Relaxed point defects in AlNSiC (Pmn21)

Each is one defect in a periodic cell, named by the atoms that it adds and removes. Nearby atoms may have rearranged, and its site needn't be the most stable one. Unless it was free, the lattice is the bulk crystal's, which may come from another functional.

Al in place of one Si atom (Al41C40N40Si39, charge -1), relaxed in r2SCAN:
160
Lattice="12.3473 0 0 6.1737 5.3464 -10.0736 6.1737 10.6928 5.0368" pbc="T T T"
C 16.897 8.454 -8.262
C 20.145 8.454 -8.262
C 10.821 8.396 -8.232
C 13.873 8.396 -8.231
N 6.173 5.756 -8.143
N 9.263 5.849 -8.109
N 12.347 5.844 -8.106
N 15.432 5.849 -8.109
Si 9.261 7.599 -7.59
Si 12.348 7.581 -7.583
Si 15.434 7.599 -7.59
Al 18.521 7.579 -7.592
Al 7.707 4.898 -7.53
Al 10.799 4.904 -7.521
Al 13.897 4.904 -7.521
Al 16.988 4.898 -7.53
Al 10.802 10.243 -7.522
Al 13.893 10.243 -7.521
Al 16.971 10.24 -7.52
Al 20.071 10.24 -7.52
C 9.261 7.643 -5.712
C 12.348 7.638 -5.713
C 15.435 7.643 -5.712
C 12.348 12.988 -5.711
C 15.437 12.987 -5.715
C 18.522 12.987 -5.714
C 21.606 12.986 -5.715
N 7.719 4.844 -5.592
N 10.804 4.846 -5.592
N 13.892 4.846 -5.592
N 16.977 4.844 -5.591
C 18.522 7.641 -5.625
N 10.804 10.192 -5.589
N 13.891 10.192 -5.589
N 16.977 10.195 -5.583
N 20.065 10.195 -5.583
Si 4.631 3.119 -5.067
Si 7.718 3.119 -5.067
Si 10.805 3.115 -5.063
Si 13.891 3.115 -5.063
Si 7.707 8.454 -5.051
Si 10.801 8.456 -5.064
Si 13.894 8.456 -5.064
Si 16.989 8.454 -5.051
Si 13.895 13.807 -5.063
Si 16.979 13.807 -5.063
Si 20.064 13.807 -5.063
Si 23.148 13.807 -5.063
Al 6.174 5.804 -4.999
Al 9.256 5.799 -5.007
Al 12.348 5.795 -5.004
Al 15.44 5.799 -5.007
Al 9.257 11.137 -5.002
Al 12.347 11.139 -5.003
Al 15.438 11.137 -5.003
Al 18.521 11.135 -5.004
C 4.63 3.058 -3.199
C 7.717 3.058 -3.199
C 10.803 3.058 -3.197
C 13.891 3.058 -3.197
C 7.725 8.41 -3.174
C 10.804 8.403 -3.193
C 13.89 8.402 -3.193
C 16.968 8.41 -3.174
C 10.797 13.734 -3.197
C 13.898 13.734 -3.197
C 16.977 13.747 -3.195
C 20.065 13.747 -3.195
N 6.173 5.843 -3.057
N 9.257 5.853 -3.074
N 12.346 5.851 -3.079
N 15.435 5.853 -3.074
N 9.257 11.192 -3.071
N 12.347 11.192 -3.074
N 15.436 11.192 -3.071
N 18.52 11.196 -3.07
Si 3.089 2.238 -2.547
Si 6.174 2.239 -2.549
Si 9.258 2.238 -2.547
Si 12.347 2.242 -2.532
Al 4.629 4.903 -2.478
Al 7.717 4.903 -2.477
Al 10.802 4.906 -2.487
Al 13.891 4.906 -2.487
Si 6.173 7.582 -2.546
Si 9.26 7.585 -2.538
Si 12.347 7.582 -2.546
Si 15.434 7.585 -2.538
Al 7.716 10.248 -2.478
Al 10.802 10.247 -2.484
Al 13.891 10.247 -2.485
Al 16.977 10.248 -2.479
Si 12.347 12.928 -2.549
Si 15.434 12.924 -2.547
Si 18.521 12.929 -2.547
Si 21.608 12.924 -2.547
C 3.094 2.291 -0.689
C 6.174 2.291 -0.683
C 9.254 2.291 -0.689
C 12.348 2.298 -0.668
C 6.174 7.642 -0.671
C 9.263 7.641 -0.669
C 12.348 7.643 -0.676
C 15.433 7.641 -0.67
C 9.26 12.986 -0.679
C 12.349 12.987 -0.68
C 15.437 12.986 -0.679
C 18.522 12.988 -0.68
N 10.804 4.857 -0.571
N 13.89 4.857 -0.57
N 10.804 10.196 -0.555
N 13.891 10.196 -0.555
N 4.627 4.847 -0.548
N 7.72 4.847 -0.548
N 7.717 10.199 -0.549
N 16.979 10.199 -0.549
Al 6.174 0.449 0.039
Al 12.347 0.441 0.049
Al 3.083 0.452 0.039
Al 9.264 0.452 0.039
Si 4.632 3.11 -0.024
Si 7.716 3.11 -0.024
Si 10.79 3.124 -0.017
Si 13.905 3.124 -0.016
Al 6.173 5.794 0.037
Al 9.266 5.793 0.043
Al 12.347 5.791 0.034
Al 15.428 5.793 0.042
Si 7.718 8.463 -0.024
Si 10.805 8.462 -0.024
Si 13.89 8.462 -0.025
Si 16.978 8.463 -0.025
Al 9.262 11.143 0.037
Al 12.348 11.144 0.035
Al 15.434 11.143 0.036
Al 18.521 11.146 0.042
C 7.715 8.409 1.844
C 10.805 8.407 1.844
C 13.89 8.407 1.843
C 16.979 8.409 1.843
N 6.174 5.853 1.967
N 9.254 5.863 1.969
N 12.347 5.853 1.963
N 15.44 5.863 1.969
N 9.26 11.197 1.961
N 12.347 11.197 1.963
N 15.433 11.197 1.961
N 18.52 11.201 1.967
Si 6.174 7.585 2.494
Si 9.259 7.586 2.491
Si 12.348 7.578 2.49
Si 15.436 7.586 2.491
Al 7.716 10.253 2.556
Al 10.803 10.251 2.556
Al 13.891 10.251 2.556
Al 16.978 10.253 2.556
N 7.723 10.189 4.475
N 10.804 10.194 4.483
N 13.89 10.194 4.483
N 16.972 10.189 4.475

C in place of one N atom (Al40C41N39Si40, charge -1), relaxed in r2SCAN:
160
Lattice="12.3473 0 0 6.1737 5.3464 -10.0736 6.1737 10.6928 5.0368" pbc="T T T"
C 10.805 8.405 -8.238
C 13.889 8.405 -8.238
C 16.966 8.436 -8.234
C 20.075 8.436 -8.234
C 6.174 5.844 -8.093
N 9.288 5.848 -8.112
N 12.347 5.849 -8.113
N 15.407 5.848 -8.112
Si 9.252 7.581 -7.593
Si 12.348 7.583 -7.59
Si 15.443 7.581 -7.593
Si 18.521 7.572 -7.585
Al 7.717 4.899 -7.522
Al 10.807 4.902 -7.525
Al 13.889 4.902 -7.525
Al 16.979 4.899 -7.522
Al 10.803 10.248 -7.525
Al 13.891 10.248 -7.526
Al 16.973 10.255 -7.524
Al 20.069 10.255 -7.524
C 9.26 7.642 -5.718
C 12.348 7.64 -5.719
C 15.436 7.642 -5.718
C 18.522 7.677 -5.697
C 12.348 12.988 -5.721
C 15.437 12.986 -5.723
C 18.522 12.989 -5.722
C 21.606 12.986 -5.723
N 7.741 4.833 -5.57
N 10.808 4.845 -5.596
N 13.887 4.845 -5.595
N 16.954 4.833 -5.57
N 10.805 10.195 -5.595
N 13.89 10.195 -5.595
N 16.974 10.202 -5.593
N 20.068 10.203 -5.593
Si 4.626 3.115 -5.064
Si 7.723 3.115 -5.064
Si 10.805 3.112 -5.071
Si 13.891 3.112 -5.071
Al 6.174 5.797 -5.064
Si 7.714 8.466 -5.066
Si 10.802 8.46 -5.071
Si 13.893 8.46 -5.071
Si 16.981 8.466 -5.066
Si 13.894 13.813 -5.069
Si 16.977 13.809 -5.071
Si 20.066 13.809 -5.071
Si 23.149 13.813 -5.069
Al 9.262 5.794 -5.006
Al 12.348 5.792 -5.008
Al 15.433 5.793 -5.006
Al 9.261 11.144 -5.005
Al 12.347 11.145 -5.005
Al 15.434 11.144 -5.005
Al 18.521 11.142 -5.009
C 4.63 3.049 -3.195
C 7.717 3.049 -3.195
C 10.801 3.057 -3.205
C 13.893 3.057 -3.205
C 7.718 8.402 -3.195
C 10.804 8.402 -3.2
C 13.889 8.402 -3.2
C 16.975 8.402 -3.195
C 10.788 13.727 -3.203
C 13.907 13.727 -3.203
C 16.98 13.745 -3.203
C 20.062 13.745 -3.203
N 6.172 5.848 -3.096
N 12.346 5.849 -3.08
N 9.262 5.852 -3.075
N 15.43 5.852 -3.076
N 9.255 11.186 -3.077
N 12.347 11.195 -3.077
N 15.439 11.186 -3.077
N 18.52 11.191 -3.079
Si 6.173 7.573 -2.558
Si 9.26 7.582 -2.55
Si 12.347 7.581 -2.552
Si 12.347 12.94 -2.554
Si 15.436 12.921 -2.553
Si 18.521 12.926 -2.554
Si 21.607 12.922 -2.553
Si 3.086 2.235 -2.547
Si 6.174 2.234 -2.547
Si 9.261 2.235 -2.547
Si 12.347 2.241 -2.549
Al 4.633 4.902 -2.5
Al 7.712 4.902 -2.501
Al 10.802 4.901 -2.487
Al 13.89 4.901 -2.487
Si 15.433 7.582 -2.55
Al 7.715 10.244 -2.488
Al 10.804 10.249 -2.49
Al 13.889 10.249 -2.491
Al 16.978 10.243 -2.489
C 3.084 2.292 -0.681
C 6.174 2.29 -0.68
C 9.264 2.292 -0.681
C 12.348 2.303 -0.696
C 6.174 7.637 -0.685
C 9.262 7.643 -0.682
C 12.348 7.643 -0.683
C 15.434 7.643 -0.682
C 9.258 12.98 -0.684
C 12.348 12.99 -0.681
C 15.439 12.981 -0.684
C 18.522 12.984 -0.687
N 4.629 4.846 -0.564
N 7.717 4.846 -0.564
N 10.803 4.852 -0.563
N 13.89 4.852 -0.563
N 7.716 10.193 -0.561
N 10.805 10.196 -0.562
N 13.891 10.196 -0.562
N 16.979 10.193 -0.561
Al 3.075 0.444 0.04
Al 6.174 0.446 0.035
Al 9.273 0.444 0.04
Si 4.628 3.111 -0.033
Si 7.72 3.111 -0.033
Si 10.809 3.114 -0.023
Si 13.885 3.115 -0.023
Al 6.173 5.791 0.026
Al 9.261 5.794 0.028
Al 12.346 5.793 0.03
Al 15.432 5.794 0.028
Si 7.716 8.46 -0.034
Si 10.804 8.464 -0.033
Si 13.891 8.464 -0.033
Si 16.979 8.46 -0.034
Al 9.26 11.141 0.031
Al 12.348 11.146 0.03
Al 15.436 11.141 0.031
Al 18.522 11.142 0.031
Al 12.347 0.444 0.057
C 7.715 8.403 1.831
C 10.803 8.406 1.834
C 13.891 8.406 1.834
C 16.979 8.403 1.831
N 6.173 5.85 1.956
N 9.254 5.858 1.956
N 12.347 5.857 1.959
N 15.439 5.858 1.956
N 9.26 11.196 1.955
N 12.347 11.194 1.959
N 15.434 11.196 1.955
N 18.52 11.199 1.953
Si 6.174 7.583 2.486
Si 9.259 7.585 2.484
Si 12.347 7.585 2.484
Si 15.436 7.585 2.484
Al 7.715 10.249 2.547
Al 16.978 10.249 2.547
Al 10.801 10.251 2.551
Al 13.892 10.251 2.551
N 7.727 10.183 4.452
N 10.804 10.195 4.477
N 13.891 10.195 4.477
N 16.969 10.183 4.452
